Relaxed structures from a DFT study of Al on In's site in free-standing monolayer InSe

They can include metastable forms and reference structures, such as a clean host or a free molecule. Learned potentials proposed many of the starting structures, and made any amorphous part.

A slab (AlIn71Se72, charge +2), relaxed in r2SCAN+rVV10:
144
Lattice="24.0428 0 0 -12.0214 20.8217 0 0 0 21" pbc="T T F"
Se 4.032 2.328 7.815
Se 8.017 2.309 7.834
Se 16.029 2.31 7.832
Se 20.013 2.329 7.819
Se -2.004 5.808 7.812
Se 2.007 5.807 7.811
Se 6.008 5.789 7.834
Se 18.037 5.789 7.832
Se -4.007 9.253 7.842
Se 0.002 9.255 7.836
Se 4.01 9.254 7.843
Se -6.011 12.724 7.842
Se 6.014 12.725 7.842
Se 10.014 12.727 7.832
Se 14.032 12.726 7.831
Se -7.994 16.183 7.81
Se -4.005 16.196 7.836
Se 4.008 16.195 7.835
Se 7.997 16.182 7.811
Se 12.023 16.168 7.818
Se -5.989 19.657 7.81
Se -2.002 19.668 7.843
Se 2.006 19.668 7.842
Se 5.991 19.656 7.812
Se 12.023 2.309 7.858
Se 10.014 5.782 7.876
Se 14.033 5.782 7.872
Se 8.011 9.258 7.859
Se 12.024 9.262 7.873
Se 16.035 9.258 7.855
Se -2.006 12.723 7.864
Se 2.01 12.723 7.863
Se 0.002 16.201 7.863
Se 0.002 2.286 7.984
Se -10.042 19.682 7.986
Se 10.046 19.681 7.987
In 4.073 0.023 9.084
In 8.019 0.001 9.116
In 16.026 0.002 9.116
In 19.974 0.022 9.083
In 2.056 3.515 9.084
In 6.032 3.483 9.112
In 10.014 3.455 9.121
In 14.033 3.457 9.121
In 18.011 3.485 9.111
In 21.992 3.516 9.084
In -4.008 6.945 9.116
In 0.002 6.945 9.104
In 4.01 6.945 9.117
In 7.999 6.944 9.121
In 12.025 6.942 9.122
In 16.047 6.945 9.12
In -6.002 10.416 9.12
In -2.003 10.4 9.115
In 2.006 10.401 9.116
In 6.003 10.417 9.122
In 10.01 10.425 9.12
In 14.038 10.424 9.12
In -8.011 13.879 9.115
In -4.016 13.888 9.115
In 0.002 13.882 9.115
In 4.019 13.888 9.116
In 8.014 13.878 9.116
In 12.024 13.856 9.111
In 10.006 17.287 9.083
In 14.041 17.288 9.083
In -6.006 17.351 9.104
In -2.011 17.359 9.116
In 2.015 17.359 9.116
In 6.008 17.35 9.104
In 0.002 20.813 9.122
In 0.003 0.003 9.316
In 4.064 0.048 11.868
In 8.008 0 11.904
In 16.036 0.001 11.904
In 19.982 0.047 11.868
In 2.074 3.496 11.868
In 6.036 3.485 11.898
In 10.014 3.454 11.909
In 14.033 3.456 11.909
In 18.007 3.488 11.898
In 21.974 3.497 11.868
In -4.003 6.936 11.904
In 0.002 6.936 11.891
In 4.004 6.936 11.905
In 7.998 6.945 11.909
In 12.025 6.942 11.912
In 16.048 6.946 11.908
In -6.001 10.416 11.909
In -2.002 10.397 11.903
In 2.005 10.398 11.903
In 6.003 10.418 11.91
In 10.009 10.425 11.909
In 14.039 10.425 11.908
In -8.016 13.888 11.903
In -4.018 13.89 11.902
In 0.002 13.882 11.904
In 4.021 13.89 11.903
In 8.019 13.887 11.904
In 12.024 13.851 11.897
In 10.032 17.281 11.868
In 14.015 17.282 11.868
In -6.014 17.356 11.89
In -2.014 17.359 11.903
In 2.018 17.359 11.903
In 6.016 17.355 11.89
In 0.002 20.812 11.91
Al 0.003 0.002 12.052
Se 0.002 2.224 12.971
Se -10.094 19.712 12.97
Se 10.099 19.712 12.968
Se 4.025 2.324 13.18
Se 8.01 2.308 13.188
Se 12.024 2.308 13.173
Se 16.035 2.308 13.189
Se 20.021 2.325 13.176
Se -1.99 5.77 13.181
Se 1.992 5.769 13.182
Se 6.003 5.783 13.188
Se 10.013 5.781 13.156
Se 14.035 5.781 13.158
Se 18.042 5.784 13.19
Se -4.002 9.246 13.18
Se 0.002 9.24 13.175
Se 4.005 9.246 13.181
Se 8.011 9.259 13.173
Se 12.024 9.264 13.158
Se 16.035 9.258 13.175
Se -6.016 12.733 13.179
Se -2.007 12.722 13.154
Se 2.011 12.722 13.156
Se 6.019 12.734 13.181
Se 10.017 12.733 13.189
Se 14.03 12.733 13.189
Se -8.02 16.214 13.18
Se -4.019 16.203 13.174
Se 0.002 16.202 13.155
Se 4.021 16.203 13.176
Se 8.023 16.214 13.18
Se 12.024 16.176 13.176
Se -6.029 19.663 13.182
Se -2.012 19.667 13.18
Se 2.015 19.667 13.181
Se 6.032 19.663 13.18

A slab (AlIn71Se72, charge +2), relaxed in r2SCAN+rVV10:
144
Lattice="24.0428 0 0 -12.0214 20.8217 0 0 0 21" pbc="T T F"
Se 4.045 2.334 7.782
Se 8.028 2.312 7.841
Se 12.019 2.31 7.842
Se 16.011 2.312 7.84
Se 19.996 2.335 7.782
Se -0.001 2.496 7.797
Se -2.015 5.804 7.832
Se 2.011 5.804 7.833
Se 6.017 5.796 7.841
Se 10.019 5.784 7.841
Se 14.02 5.784 7.841
Se 18.023 5.796 7.841
Se 12.02 9.25 7.842
Se -4.01 9.261 7.841
Se -0.002 9.258 7.839
Se 4.006 9.261 7.841
Se 8.01 9.254 7.842
Se 16.029 9.254 7.841
Se -6.006 12.718 7.842
Se -2.004 12.724 7.841
Se 2 12.724 7.842
Se 6.002 12.718 7.842
Se 10.008 12.71 7.841
Se 14.031 12.71 7.841
Se 12.02 16.148 7.783
Se -8.002 16.174 7.832
Se -4.005 16.191 7.838
Se -0.002 16.192 7.842
Se 4.001 16.191 7.838
Se 7.997 16.174 7.832
Se -9.86 19.572 7.798
Se 9.856 19.571 7.797
Se -5.989 19.66 7.833
Se -1.998 19.66 7.841
Se 1.993 19.66 7.841
Se 5.985 19.66 7.832
In 24.04 -0.002 8.097
In 8.046 0.003 9.122
In 12.019 0.002 9.126
In 15.992 0.004 9.122
In 4.111 0.072 9.101
In 19.927 0.072 9.101
In 2.119 3.523 9.102
In 6.055 3.496 9.11
In 10.032 3.479 9.124
In 14.007 3.479 9.123
In 17.984 3.496 9.11
In 21.921 3.524 9.101
In 8.029 6.948 9.123
In 12.019 6.939 9.123
In 16.009 6.949 9.122
In -0.002 6.96 9.114
In 4.026 6.966 9.122
In 20.013 6.967 9.122
In -2.006 10.417 9.121
In 2.002 10.417 9.121
In 6.011 10.408 9.126
In 10.016 10.391 9.123
In 14.023 10.391 9.123
In 18.028 10.408 9.126
In 8 13.848 9.122
In 12.02 13.825 9.111
In 16.039 13.849 9.122
In -4.002 13.876 9.121
In -0.002 13.879 9.122
In 3.999 13.876 9.121
In 10.026 17.221 9.1
In 14.013 17.222 9.102
In -5.995 17.339 9.114
In -2 17.347 9.121
In 1.995 17.347 9.121
In 5.99 17.339 9.114
In 8.032 0.002 11.911
In 12.019 0 11.914
In 16.007 0.002 11.911
In 4.089 0.089 11.878
In 19.951 0.089 11.878
In 2.12 3.496 11.879
In 6.057 3.498 11.904
In 10.032 3.478 11.911
In 14.008 3.478 11.91
In 17.982 3.497 11.904
In 21.92 3.495 11.878
In -0.003 6.949 11.896
In 8.027 6.949 11.91
In 12.02 6.939 11.911
In 16.011 6.949 11.91
In 4.018 6.954 11.911
In 20.022 6.954 11.911
In -2.005 10.414 11.908
In 2.001 10.414 11.908
In 6.01 10.409 11.914
In 10.015 10.392 11.91
In 14.024 10.392 11.91
In 18.029 10.408 11.914
In 12.02 13.824 11.905
In -4.004 13.879 11.908
In -0.002 13.88 11.908
In 4.001 13.879 11.908
In 8.007 13.862 11.911
In 16.033 13.863 11.911
In 10.052 17.234 11.877
In 13.987 17.235 11.879
In -6.004 17.345 11.896
In -2.002 17.347 11.908
In 1.998 17.347 11.908
In 6.001 17.345 11.896
Al 24.041 -0.001 12.82
Se -0.002 2.302 13.071
Se -10.028 19.67 13.07
Se 10.024 19.669 13.069
Se 4.04 2.333 13.218
Se 8.021 2.313 13.186
Se 12.02 2.31 13.193
Se 16.018 2.313 13.186
Se 20 2.333 13.218
Se -1.999 5.762 13.174
Se 1.995 5.763 13.173
Se 6.014 5.791 13.187
Se 10.018 5.784 13.192
Se 14.022 5.784 13.191
Se 18.025 5.791 13.185
Se -0.002 9.243 13.183
Se -4.005 9.253 13.191
Se 4.001 9.253 13.191
Se 8.011 9.254 13.194
Se 12.02 9.251 13.191
Se 16.029 9.254 13.194
Se -6.01 12.727 13.19
Se -2.005 12.723 13.187
Se 2.002 12.723 13.187
Se 6.007 12.727 13.19
Se 10.012 12.715 13.187
Se 14.027 12.715 13.187
Se -8.03 16.21 13.175
Se -4.018 16.199 13.183
Se -0.002 16.193 13.186
Se 4.014 16.199 13.183
Se 8.026 16.21 13.174
Se 12.019 16.154 13.218
Se -6.033 19.667 13.174
Se -2.008 19.66 13.191
Se 2.004 19.66 13.191
Se 6.029 19.668 13.173

A slab (AlIn71Se72, charge +2), relaxed in r2SCAN+rVV10:
144
Lattice="24.0428 0 0 -12.0214 20.8217 0 0 0 21" pbc="T T F"
Se 4.028 2.327 7.842
Se 8.016 2.308 7.827
Se 12.013 2.306 7.848
Se 16.023 2.306 7.834
Se 20.008 2.319 7.803
Se -2.01 5.801 7.812
Se 2.001 5.807 7.825
Se 6.006 5.788 7.826
Se 18.035 5.783 7.84
Se 4.005 9.25 7.839
Se -4.009 9.253 7.838
Se -0.007 9.255 7.83
Se 8.004 9.251 7.847
Se -6.013 12.725 7.837
Se 10.009 12.724 7.832
Se 14.025 12.728 7.837
Se -8.002 16.18 7.814
Se -4.009 16.189 7.83
Se 8 16.184 7.804
Se 12.012 16.168 7.805
Se -5.992 19.652 7.828
Se -2.008 19.665 7.838
Se 5.994 19.659 7.804
Se 10.003 5.776 7.863
Se 14.023 5.775 7.883
Se 12.013 9.258 7.882
Se 16.033 9.257 7.871
Se -2.016 12.718 7.851
Se 2 12.716 7.878
Se 6.014 12.718 7.852
Se -0.01 16.197 7.876
Se 4.007 16.196 7.861
Se 1.999 19.671 7.852
Se 10.037 19.678 7.942
Se -0.012 2.274 7.98
Se -10.06 19.676 7.985
In 4.053 0.008 9.082
In 8.021 0.005 9.118
In 19.985 0.015 9.082
In 14.021 3.443 9.12
In 2.03 3.507 9.081
In 6.042 3.489 9.112
In 10.009 3.455 9.122
In 18.016 3.47 9.109
In 21.979 3.505 9.082
In -4.008 6.946 9.116
In -0.012 6.949 9.104
In 4.013 6.943 9.117
In 7.996 6.942 9.121
In 12.005 6.933 9.121
In 16.042 6.937 9.119
In -5.995 10.421 9.122
In -2.007 10.402 9.118
In 1.998 10.386 9.118
In 6.002 10.404 9.122
In 9.992 10.423 9.12
In 14.028 10.426 9.119
In -8.011 13.876 9.116
In -4.018 13.883 9.119
In -0.018 13.872 9.118
In 4.016 13.878 9.116
In 8.015 13.887 9.114
In 12.013 13.866 9.109
In -6.008 17.337 9.105
In 10.004 17.302 9.082
In 14.025 17.282 9.082
In -2.028 17.36 9.119
In 2.004 17.361 9.117
In 6.024 17.36 9.104
In -0.011 20.817 9.123
In 4.012 20.819 9.115
In 11.994 20.808 9.318
In 4.042 0.031 11.871
In 8.011 0.005 11.906
In 19.993 0.039 11.865
In 14.022 3.442 11.908
In 2.047 3.487 11.869
In 6.045 3.491 11.899
In 10.009 3.454 11.909
In 18.013 3.472 11.896
In 21.96 3.487 11.866
In -4.003 6.937 11.904
In -0.012 6.94 11.891
In 4.008 6.934 11.905
In 7.995 6.942 11.909
In 12.005 6.933 11.912
In 16.043 6.938 11.909
In -5.994 10.421 11.91
In -2.007 10.399 11.905
In 1.997 10.383 11.905
In 6.001 10.404 11.91
In 9.992 10.423 11.908
In 14.028 10.427 11.908
In -8.016 13.884 11.904
In -4.02 13.885 11.906
In -0.018 13.872 11.908
In 4.018 13.88 11.906
In 8.021 13.897 11.903
In 12.013 13.862 11.896
In -6.016 17.341 11.892
In 10.03 17.297 11.865
In 13.999 17.275 11.866
In -2.031 17.361 11.906
In 2.007 17.362 11.907
In 6.032 17.365 11.89
In -0.011 20.816 11.911
In 4.023 20.819 11.904
Al 11.997 20.812 12.048
Se -0.014 2.212 12.974
Se -10.114 19.705 12.97
Se 10.089 19.708 13.01
Se 14.025 5.774 13.146
Se 12.013 9.26 13.148
Se 2.002 12.716 13.146
Se -0.009 16.199 13.148
Se 4.02 2.322 13.153
Se 8.009 2.307 13.197
Se 12.014 2.307 13.184
Se 16.031 2.305 13.185
Se 20.016 2.314 13.187
Se -1.996 5.762 13.179
Se 1.986 5.768 13.168
Se 6.002 5.783 13.197
Se 10.002 5.775 13.168
Se 18.039 5.777 13.18
Se -4.004 9.244 13.186
Se -0.007 9.239 13.184
Se 4.001 9.242 13.186
Se 8.005 9.252 13.184
Se 16.032 9.257 13.159
Se -6.019 12.733 13.188
Se -2.018 12.717 13.173
Se 6.02 12.727 13.171
Se 10.011 12.731 13.186
Se 14.022 12.734 13.182
Se -8.03 16.212 13.177
Se -4.023 16.197 13.186
Se 4.022 16.204 13.153
Se 8.026 16.216 13.186
Se 12.011 16.177 13.185
Se -6.033 19.659 13.167
Se -2.017 19.666 13.189
Se 2.01 19.672 13.173
Se 6.035 19.666 13.187

A slab (AlIn71Se72), relaxed in r2SCAN+rVV10:
144
Lattice="24.0428 0 0 -12.0214 20.8217 0 0 0 21" pbc="T T F"
Se 4.014 2.317 7.818
Se 8.016 2.313 7.847
Se 12.021 2.313 7.849
Se 16.027 2.313 7.847
Se 20.028 2.318 7.814
Se -2.002 5.783 7.83
Se 2.004 5.785 7.829
Se 6.011 5.785 7.847
Se 18.032 5.786 7.847
Se -4.008 9.253 7.849
Se 0 9.255 7.843
Se 4.008 9.253 7.85
Se 8.014 9.254 7.849
Se 16.029 9.255 7.849
Se -6.012 12.725 7.849
Se -2.004 12.725 7.846
Se 2.004 12.724 7.846
Se 6.013 12.725 7.849
Se 10.017 12.724 7.847
Se 14.027 12.724 7.846
Se -8.014 16.197 7.831
Se -4.007 16.195 7.843
Se 0 16.195 7.846
Se 4.006 16.194 7.843
Se 8.013 16.195 7.828
Se 12.021 16.186 7.814
Se -6.01 19.665 7.828
Se 2.005 19.667 7.85
Se 6.011 19.663 7.828
Se 0 2.25 7.884
Se 10.018 5.784 7.851
Se 14.025 5.784 7.85
Se 12.022 9.255 7.85
Se -10.071 19.697 7.883
Se -2.004 19.667 7.85
Se 10.073 19.697 7.887
In 3.998 0 9.086
In 12.022 0 9.126
In 20.044 0.002 9.085
In 1.999 3.462 9.086
In 6.005 3.467 9.114
In 10.018 3.469 9.124
In 14.025 3.469 9.124
In 18.038 3.467 9.113
In 22.042 3.461 9.086
In -4.001 6.935 9.119
In 0.001 6.936 9.108
In 4.002 6.935 9.119
In 8.013 6.941 9.124
In 12.022 6.941 9.126
In 16.03 6.941 9.124
In -6.01 10.412 9.125
In -2.003 10.411 9.12
In 2.003 10.41 9.12
In 6.011 10.411 9.125
In 10.017 10.412 9.124
In 14.026 10.412 9.124
In -8.016 13.89 9.119
In -4.007 13.882 9.121
In 0 13.881 9.121
In 4.007 13.882 9.12
In 8.016 13.89 9.119
In 12.022 13.888 9.113
In -6.014 17.355 9.109
In -2.004 17.351 9.121
In 2.004 17.351 9.121
In 6.015 17.354 9.108
In 10.023 17.358 9.085
In 14.017 17.36 9.086
In -4.015 20.82 9.119
In 4.016 20.819 9.119
In 0.003 0.002 9.34
In 3.994 0.026 11.867
In 7.997 -0.002 11.906
In 12.022 0 11.911
In 20.05 0.027 11.866
In 2.018 3.445 11.867
In 22.025 3.442 11.867
In 6.01 3.47 11.9
In 10.018 3.469 11.909
In 14.026 3.469 11.909
In 18.034 3.47 11.899
In -3.995 6.926 11.905
In 0 6.927 11.893
In 3.997 6.927 11.906
In 8.013 6.942 11.909
In 12.022 6.941 11.91
In 16.031 6.941 11.908
In -6.01 10.412 11.91
In -2.002 10.408 11.905
In 2.002 10.408 11.905
In 6.01 10.412 11.91
In 10.017 10.413 11.908
In 14.027 10.413 11.908
In -8.021 13.899 11.905
In -4.009 13.884 11.905
In 0 13.881 11.906
In 4.009 13.884 11.905
In 8.021 13.899 11.905
In 12.022 13.884 11.899
In -6.022 17.359 11.894
In -2.007 17.352 11.906
In 2.007 17.352 11.905
In 6.023 17.358 11.893
In 10.048 17.351 11.865
In 13.993 17.354 11.867
In 4.026 20.819 11.905
Al 0.003 0.002 12.038
Se 0 2.196 13.078
Se -10.118 19.725 13.079
Se 10.121 19.724 13.073
Se 4.007 2.314 13.18
Se 8.01 2.312 13.18
Se 12.022 2.313 13.186
Se 16.034 2.312 13.178
Se 20.036 2.313 13.182
Se -1.989 5.747 13.168
Se 1.99 5.748 13.169
Se 6.007 5.781 13.18
Se 10.017 5.783 13.184
Se 14.027 5.783 13.184
Se 18.036 5.781 13.179
Se -4.003 9.245 13.178
Se 0 9.24 13.175
Se 4.003 9.245 13.178
Se 8.014 9.255 13.185
Se 12.022 9.257 13.183
Se 16.029 9.255 13.185
Se -6.017 12.733 13.178
Se -2.005 12.724 13.18
Se 2.005 12.723 13.18
Se 6.017 12.733 13.178
Se 10.019 12.73 13.178
Se 14.024 12.73 13.179
Se -8.04 16.226 13.167
Se -4.019 16.202 13.175
Se 0 16.197 13.18
Se 4.019 16.202 13.175
Se 8.039 16.225 13.169
Se 12.021 16.196 13.181
Se -6.048 19.672 13.171
Se -2.013 19.667 13.178
Se 2.015 19.667 13.179
Se 6.05 19.671 13.169

A slab (AlIn71Se72, charge +1, net moment 1 μB), relaxed in r2SCAN+rVV10:
144
Lattice="24.0428 0 0 -12.0214 20.8217 0 0 0 21" pbc="T T F"
Se 4.03 2.327 7.812
Se 8.023 2.312 7.843
Se 12.023 2.313 7.849
Se 16.023 2.312 7.844
Se 20.015 2.327 7.814
Se -2.004 5.805 7.819
Se 2.007 5.805 7.819
Se 6.014 5.792 7.844
Se 10.019 5.785 7.849
Se 14.026 5.785 7.849
Se 18.032 5.792 7.844
Se -4.006 9.258 7.848
Se 0.001 9.26 7.843
Se 4.009 9.258 7.848
Se 8.014 9.256 7.848
Se 12.023 9.255 7.849
Se 16.031 9.256 7.849
Se -6.006 12.723 7.848
Se -2.001 12.726 7.846
Se 2.004 12.726 7.846
Se 6.009 12.723 7.848
Se 10.014 12.72 7.843
Se 14.032 12.72 7.843
Se -7.996 16.183 7.819
Se -4.002 16.193 7.842
Se 0.001 16.194 7.846
Se 4.004 16.193 7.843
Se 7.999 16.184 7.818
Se 12.023 16.17 7.814
Se -5.991 19.657 7.819
Se -1.999 19.664 7.848
Se 2.002 19.665 7.848
Se 5.993 19.657 7.818
Se 0.001 2.284 7.976
Se -10.043 19.681 7.976
Se 10.046 19.682 7.978
In 4.066 0.024 9.088
In 8.024 0 9.119
In 12.023 0.002 9.125
In 16.022 0 9.119
In 19.978 0.024 9.089
In 2.054 3.51 9.088
In 6.031 3.482 9.113
In 10.024 3.473 9.123
In 14.022 3.473 9.123
In 18.014 3.482 9.114
In 21.991 3.511 9.09
In -4.009 6.949 9.12
In 0.001 6.949 9.11
In 4.012 6.949 9.119
In 8.019 6.945 9.123
In 12.023 6.942 9.124
In 16.026 6.945 9.123
In -6.01 10.411 9.126
In -2.002 10.416 9.122
In 2.004 10.416 9.122
In 6.013 10.411 9.125
In 10.018 10.407 9.123
In 14.027 10.407 9.123
In -8.008 13.875 9.119
In -4.002 13.88 9.122
In 0.001 13.882 9.123
In 4.005 13.88 9.122
In 8.011 13.876 9.119
In 12.023 13.859 9.114
In -6.003 17.348 9.109
In -1.999 17.35 9.122
In 6.005 17.348 9.109
In 10.009 17.29 9.089
In 14.036 17.29 9.089
In 2.002 17.35 9.122
In 0.002 0.002 9.307
In 4.06 0.05 11.868
In 8.014 0 11.907
In 12.023 0.001 11.912
In 16.032 -0.001 11.907
In 19.984 0.05 11.869
In 2.072 3.491 11.869
In 6.035 3.485 11.9
In 10.023 3.472 11.909
In 14.022 3.472 11.909
In 18.009 3.485 11.901
In 21.973 3.491 11.87
In -4.004 6.94 11.908
In 0.001 6.94 11.895
In 4.006 6.94 11.907
In 8.018 6.945 11.909
In 12.023 6.941 11.911
In 16.027 6.945 11.91
In -6.009 10.412 11.912
In -2.001 10.413 11.907
In 2.003 10.413 11.907
In 6.012 10.412 11.912
In 10.017 10.407 11.909
In 14.028 10.407 11.909
In -8.013 13.884 11.907
In -4.004 13.883 11.907
In 0.001 13.882 11.908
In 4.006 13.882 11.907
In 8.016 13.884 11.907
In 12.023 13.854 11.901
In 10.035 17.283 11.869
In 14.01 17.283 11.869
In -6.011 17.353 11.895
In -2.002 17.35 11.907
In 2.004 17.35 11.907
In 6.013 17.353 11.895
Al 0 0.001 12.062
Se 0.001 2.22 12.982
Se -10.098 19.713 12.98
Se 10.1 19.713 12.981
Se 4.024 2.323 13.187
Se 8.016 2.312 13.183
Se 12.023 2.313 13.186
Se 16.029 2.311 13.183
Se 20.021 2.324 13.188
Se -1.991 5.767 13.182
Se 1.993 5.767 13.181
Se 6.01 5.787 13.183
Se 10.018 5.784 13.184
Se 14.027 5.784 13.184
Se 18.035 5.787 13.184
Se -4.002 9.25 13.182
Se 0.001 9.244 13.179
Se 4.005 9.25 13.182
Se 8.014 9.255 13.186
Se 12.023 9.256 13.184
Se 16.031 9.255 13.187
Se -6.012 12.731 13.182
Se -2.003 12.725 13.184
Se 2.005 12.725 13.184
Se 6.014 12.731 13.182
Se 10.016 12.725 13.183
Se 14.029 12.725 13.184
Se -8.023 16.214 13.181
Se -4.015 16.201 13.178
Se 0.001 16.196 13.184
Se 4.018 16.201 13.178
Se 8.025 16.214 13.182
Se 12.022 16.177 13.187
Se -6.03 19.665 13.181
Se -2.009 19.665 13.182
Se 2.011 19.665 13.182
Se 6.032 19.664 13.182

A slab (AlIn71Se72, charge +2), relaxed in HSE06:
144
Lattice="24.2335 0 0 -12.1167 20.9868 0 0 0 21" pbc="T T F"
Se 4.08 2.356 7.802
Se 20.153 2.356 7.803
Se 0 2.506 7.796
Se 12.117 16.275 7.802
Se -9.945 19.732 7.794
Se 9.945 19.733 7.794
Se 8.096 2.333 7.863
Se 12.117 2.33 7.866
Se 16.138 2.333 7.863
Se -2.029 5.846 7.858
Se 2.029 5.846 7.858
Se 6.068 5.844 7.863
Se 10.101 5.832 7.865
Se 14.133 5.832 7.865
Se 18.166 5.844 7.863
Se -4.04 9.335 7.868
Se 0 9.329 7.867
Se 4.04 9.335 7.867
Se 8.075 9.329 7.865
Se 12.117 9.323 7.865
Se 16.158 9.329 7.866
Se -6.052 12.82 7.867
Se -2.018 12.826 7.87
Se 2.018 12.826 7.87
Se 6.052 12.82 7.867
Se 10.089 12.81 7.862
Se 14.144 12.81 7.862
Se -8.067 16.305 7.857
Se -4.036 16.322 7.865
Se 0 16.322 7.869
Se 4.036 16.322 7.865
Se 8.066 16.305 7.856
Se -6.037 19.82 7.857
Se -2.012 19.818 7.867
Se 2.013 19.818 7.867
Se 6.038 19.82 7.857
In 0 -0.001 8.023
In 8.111 0.008 9.124
In 12.117 0.004 9.13
In 16.123 0.008 9.124
In 4.136 0.074 9.094
In 20.098 0.074 9.095
In 2.132 3.544 9.097
In 6.108 3.526 9.109
In 10.115 3.509 9.126
In 14.119 3.509 9.126
In 18.125 3.526 9.11
In 22.101 3.544 9.097
In 0 7.012 9.118
In 4.061 7.02 9.124
In 8.095 7.005 9.125
In 12.117 6.996 9.127
In 16.138 7.005 9.126
In 20.173 7.02 9.124
In -2.02 10.5 9.127
In 2.02 10.5 9.127
In 6.062 10.491 9.129
In 10.098 10.473 9.125
In 14.136 10.473 9.125
In 18.172 10.491 9.13
In 12.116 13.933 9.11
In -4.033 13.987 9.126
In 0 13.991 9.128
In 4.033 13.988 9.126
In 8.067 13.959 9.124
In 16.166 13.959 9.123
In 10.112 17.368 9.093
In 14.121 17.367 9.095
In -6.042 17.48 9.116
In -2.013 17.486 9.126
In 2.014 17.486 9.126
In 6.042 17.48 9.116
In 8.096 0.007 11.926
In 12.117 0.004 11.932
In 16.139 0.007 11.927
In 4.115 0.092 11.886
In 20.121 0.091 11.888
In 2.131 3.515 11.89
In 6.109 3.528 11.917
In 10.114 3.508 11.927
In 14.12 3.507 11.927
In 18.125 3.527 11.918
In 22.102 3.515 11.89
In 0 6.999 11.913
In 4.053 7.007 11.926
In 8.094 7.006 11.927
In 12.117 6.996 11.929
In 16.139 7.005 11.927
In 20.18 7.007 11.927
In -2.019 10.496 11.928
In 2.019 10.496 11.927
In 6.061 10.492 11.931
In 10.097 10.475 11.927
In 14.136 10.475 11.927
In 18.172 10.492 11.932
In 12.117 13.932 11.918
In -4.036 13.991 11.927
In 0 13.991 11.928
In 4.036 13.991 11.927
In 8.075 13.973 11.926
In 16.159 13.973 11.926
In 10.138 17.379 11.886
In 14.095 17.378 11.888
In -6.054 17.487 11.911
In -2.017 17.488 11.927
In 2.018 17.488 11.927
In 6.055 17.487 11.912
Al 0.001 0 12.861
Se 0 2.313 13.081
Se -10.114 19.831 13.068
Se 10.115 19.831 13.07
Se 8.086 2.335 13.181
Se 12.117 2.331 13.19
Se 16.147 2.334 13.182
Se 4.073 2.351 13.205
Se 20.16 2.352 13.206
Se -2.014 5.801 13.164
Se 2.014 5.802 13.164
Se 6.065 5.836 13.181
Se 10.099 5.831 13.188
Se 14.134 5.831 13.188
Se 18.169 5.836 13.181
Se -4.036 9.324 13.185
Se 0 9.312 13.178
Se 4.036 9.324 13.185
Se 8.077 9.328 13.19
Se 12.117 9.326 13.188
Se 16.156 9.328 13.19
Se -6.06 12.83 13.185
Se -2.021 12.825 13.183
Se 2.021 12.825 13.183
Se 6.06 12.83 13.185
Se 10.095 12.817 13.181
Se 14.139 12.817 13.181
Se -8.099 16.342 13.163
Se -4.052 16.331 13.178
Se 0 16.325 13.183
Se 4.052 16.331 13.178
Se 8.1 16.342 13.162
Se 12.116 16.283 13.205
Se -6.085 19.83 13.162
Se -2.024 19.82 13.185
Se 2.024 19.82 13.185
Se 6.086 19.83 13.163
